Relaxed structures: Fddd TiGe2(010) on Fm-3m PbS(111)

3 cells of TiGe2(010) on 4 of PbS(111), with [001] along [01-1]; the film is strained by −3.2% and −3.8% in the plane and +1.9% along its normal. The learned potential PET-MAD placed the film on the substrate, for up to three pairs of terminations. DFT then relaxed up to 6 Å on each side of the interface, with the rest of the substrate held and the rest of the film rigid, and the same atoms of each slab alone.

The interface (36 Ge, 28 Pb, 28 S and 18 Ti atoms), relaxed in r2SCAN+rVV10:
110
Lattice="4.2033 7.2804 0 -8.4066 0 0 0 0 51.2" pbc="T T F"
Pb -2.098 6.238 6.813
Pb 2.106 6.238 6.813
S -4.202 5.035 8.124
S 0.001 5.035 8.124
S -6.309 1.086 8.332
S -2.106 1.086 8.332
Pb -4.207 0.047 9.965
Pb -0.003 0.047 9.965
Pb -6.3 3.638 9.971
Pb -2.097 3.638 9.971
S -4.202 2.513 11.638
S 0.001 2.513 11.638
S -2.103 5.988 11.733
S 2.101 5.988 11.733
Pb -6.305 1.213 13.417
Pb -2.102 1.213 13.417
Pb -4.203 4.854 13.417
Pb 0 4.854 13.417
S -4.203 0 15.133
S 0 0 15.133
S -2.102 3.64 15.133
S 2.102 3.64 15.133
Pb -4.203 2.427 16.849
Pb 0 2.427 16.849
Pb -2.102 6.067 16.849
Pb 2.102 6.067 16.849
S -6.305 1.213 18.565
S -2.102 1.213 18.565
S -4.203 4.854 18.565
S 0 4.854 18.565
Pb -4.203 0 20.281
Pb 0 0 20.281
Pb -2.102 3.64 20.281
Pb 2.102 3.64 20.281
S -4.203 2.427 21.997
S 0 2.427 21.997
S -2.102 6.067 21.997
S 2.102 6.067 21.997
Pb -6.305 1.213 23.713
Pb -2.102 1.213 23.713
Pb -4.203 4.854 23.713
Pb 0 4.854 23.713
S -2.104 3.692 25.396
S 2.096 3.71 25.403
S -4.199 7.234 25.378
S -0.021 7.244 25.511
Pb 0.009 2.33 27.108
Pb -2.095 6.041 27.1
Pb -4.196 2.364 27.239
Pb 2.154 6.051 27.158
S 0.03 4.808 28.669
S -6.305 1.232 28.786
S -2.101 1.292 28.836
S -4.282 4.774 29.095
Pb 1.966 3.41 30.228
Pb -1.921 3.547 30.211
Ge 0.08 1.027 32.098
Ge 0.269 5.879 32.16
Ge -4.092 3.413 32.307
Ti 0.27 3.453 32.939
Ti -3.995 5.899 32.922
Ti -3.924 0.993 32.955
Ge -1.879 7.122 33.337
Ge -1.863 2.281 33.51
Ge 2.324 4.713 33.59
Ge -6.028 2.243 34.159
Ge -1.849 4.715 34.158
Ge 2.36 7.133 34.188
Ti 0.264 1.046 35.023
Ti -3.941 3.476 35.093
Ti 0.247 5.902 35.059
Ge -3.955 1.04 35.744
Ge 0.243 3.469 35.73
Ge -3.946 5.91 35.735
Ge -1.847 2.252 36.489
Ge 2.349 4.691 36.486
Ge -1.851 7.115 36.48
Ti -6.053 2.26 37.168
Ti -1.852 4.686 37.164
Ti 2.352 7.113 37.197
Ge 0.25 1.048 37.94
Ge -3.953 3.474 37.94
Ge 0.25 5.901 37.94
Ge -3.952 1.047 38.662
Ge 0.251 3.474 38.662
Ge -3.952 5.901 38.662
Ti -1.85 2.259 39.398
Ti 2.353 4.686 39.398
Ti -1.85 7.113 39.398
Ge -6.055 2.258 40.141
Ge -1.852 4.685 40.141
Ge 2.351 7.112 40.141
Ge 0.25 1.044 40.821
Ge -3.953 3.47 40.821
Ge 0.25 5.897 40.821
Ti -3.954 1.045 41.506
Ti 0.249 3.471 41.506
Ti -3.954 5.898 41.506
Ge -1.848 2.259 42.403
Ge 2.355 4.686 42.403
Ge -1.848 7.113 42.403
Ge -6.056 2.258 43.06
Ge -1.853 4.685 43.06
Ge 2.351 7.112 43.06
Ti 0.251 1.041 43.607
Ti -3.952 3.468 43.607
Ti 0.251 5.895 43.607
Ge -3.955 1.04 44.399
Ge 0.248 3.466 44.399
Ge -3.955 5.893 44.399

The strained slab of Fddd TiGe2(010) alone (36 Ge and 18 Ti atoms), relaxed in r2SCAN+rVV10:
54
Lattice="4.2033 7.2804 0 -8.4066 0 0 0 0 25.6" pbc="T T F"
Ge 0.317 1.091 6.701
Ge -3.893 3.517 6.694
Ge 0.333 5.947 6.697
Ti -3.938 1.086 7.488
Ti 0.266 3.514 7.489
Ti -3.938 5.938 7.489
Ge -1.82 2.272 7.969
Ge 2.387 4.692 7.985
Ge -1.814 7.115 7.964
Ge -6.048 2.268 8.675
Ge -1.845 4.7 8.684
Ge 2.358 7.13 8.673
Ti 0.26 1.066 9.557
Ti -3.943 3.493 9.557
Ti 0.26 5.919 9.557
Ge -3.937 1.067 10.256
Ge 0.267 3.493 10.257
Ge -3.936 5.921 10.257
Ge -1.837 2.28 10.977
Ge 2.367 4.707 10.976
Ge -1.836 7.134 10.977
Ti -6.039 2.281 11.684
Ti -1.835 4.707 11.685
Ti 2.368 7.134 11.684
Ge 0.265 1.068 12.44
Ge -3.938 3.495 12.44
Ge 0.265 5.922 12.44
Ge -3.937 1.068 13.163
Ge 0.266 3.494 13.163
Ge -3.937 5.921 13.163
Ti -1.835 2.28 13.898
Ti 2.368 4.707 13.898
Ti -1.835 7.133 13.898
Ge -6.04 2.279 14.641
Ge -1.837 4.706 14.641
Ge 2.367 7.133 14.641
Ge 0.266 1.064 15.321
Ge -3.938 3.491 15.321
Ge 0.266 5.918 15.321
Ti -3.939 1.065 16.006
Ti 0.265 3.492 16.006
Ti -3.939 5.919 16.006
Ge -1.833 2.28 16.903
Ge 2.37 4.707 16.903
Ge -1.833 7.134 16.903
Ge -6.041 2.279 17.561
Ge -1.837 4.706 17.561
Ge 2.366 7.133 17.561
Ti 0.266 1.062 18.108
Ti -3.937 3.489 18.108
Ti 0.266 5.916 18.108
Ge -3.94 1.06 18.9
Ge 0.263 3.487 18.9
Ge -3.94 5.914 18.9
